Relaxed surfaces of MgHg2CdS4 (I-42m)

Miller indices refer to the conventional cell with roughly a = 5.9 Å, c = 11.7 Å. A slab's termination, or an adsorbate's site, needn't be the most stable one. Unless it was free, the lattice is the bulk crystal's, which may come from another functional.

A (001) slab (3 Cd, 6 Hg, 3 Mg and 12 S atoms), relaxed in r2SCAN+rVV10 with the first 12 atoms held:
24
Lattice="5.8392 0 0 0 5.8392 0 0 0 30.3196" pbc="T T F"
S 4.339 1.5 11.579
S 1.5 4.339 11.579
Cd 0 0 12.965
Mg 2.92 2.92 12.965
S 1.5 1.5 14.352
S 4.339 4.339 14.352
Hg 2.92 0 15.853
Hg 0 2.92 15.853
S 4.419 1.42 17.354
S 1.42 4.419 17.354
Mg 0 0 18.741
Cd 2.92 2.92 18.741
Cd 2.92 2.92 5.99
Mg 0 0 8.187
S 1.606 1.606 8.513
S 4.234 4.234 8.513
Hg 2.92 0 10.057
Hg 0 2.92 10.057
S 1.388 1.388 20.117
S 4.451 4.451 20.117
Hg 2.92 0 21.652
Hg 0 2.92 21.652
S 3.656 2.183 23.013
S 2.183 3.656 23.013
